Relaxed surfaces of Er2RhSi2 (C2/m)

Miller indices refer to the conventional cell with roughly a = 10.5 Å, b = 4.2 Å, c = 10.0 Å, beta = 118.7°. A slab's termination, or an adsorbate's site, needn't be the most stable one. Unless it was free, the lattice is the bulk crystal's, which may come from another functional.

A (20-1) slab (12 Er, 6 Rh and 12 Si atoms), relaxed in r2SCAN:
30
Lattice="4.1777 0 0 -2.0888 8.752 0 0 0 29.0678" pbc="T T F"
Er 2.089 7.346 7.7
Si 2.089 0.602 7.852
Er 2.089 3.468 8.043
Si 0 5.522 8.604
Rh 0 1.203 8.902
Rh 0 7.81 9.732
Si 0 3.514 10.117
Er 2.089 5.536 10.697
Si 2.089 8.4 10.828
Er 2.089 1.752 11.05
Er 0 7.542 12.846
Si 0 0.911 13.043
Er 0 3.758 13.188
Si 2.089 5.787 13.768
Rh 2.089 1.508 14.127
Rh 2.089 8.049 14.941
Si 2.089 3.771 15.299
Er 0 5.799 15.879
Si 0 8.647 16.025
Er 0 2.016 16.222
Er 2.089 7.806 18.018
Si 2.089 1.158 18.24
Er 2.089 4.021 18.37
Si 0 6.044 18.951
Rh 0 1.748 19.336
Rh 0 8.354 20.166
Si 0 4.036 20.464
Er 2.089 6.09 21.025
Si 0 0.203 21.216
Er 2.089 2.212 21.368

A (001) slab (8 Er, 4 Rh and 8 Si atoms), relaxed in r2SCAN with the first 9 atoms held:
20
Lattice="4.1777 0 0 -2.0888 5.2061 0 0 0 30.9641" pbc="T T F"
Si 0 1.217 12.483
Er 2.089 3.323 12.574
Er 2.089 0.528 14.492
Si 0 2.635 14.584
Er 2.089 3.476 16.38
Rh 0 1.337 16.785
Si 2.089 0.239 17.33
Si 0 3.161 18.477
Rh 2.089 2.062 19.022
Er 0 3.639 7.663
Si 0 0.612 8.413
Rh 2.089 1.661 8.352
Si 2.089 3.591 9.729
Rh 0 2.493 10.275
Er 2.089 0.305 10.727
Er 2.089 5.143 19.436
Si 2.089 0.806 21.239
Er 0 2.936 21.333
Er 0 0.159 23.233
Si 2.089 2.177 23.258
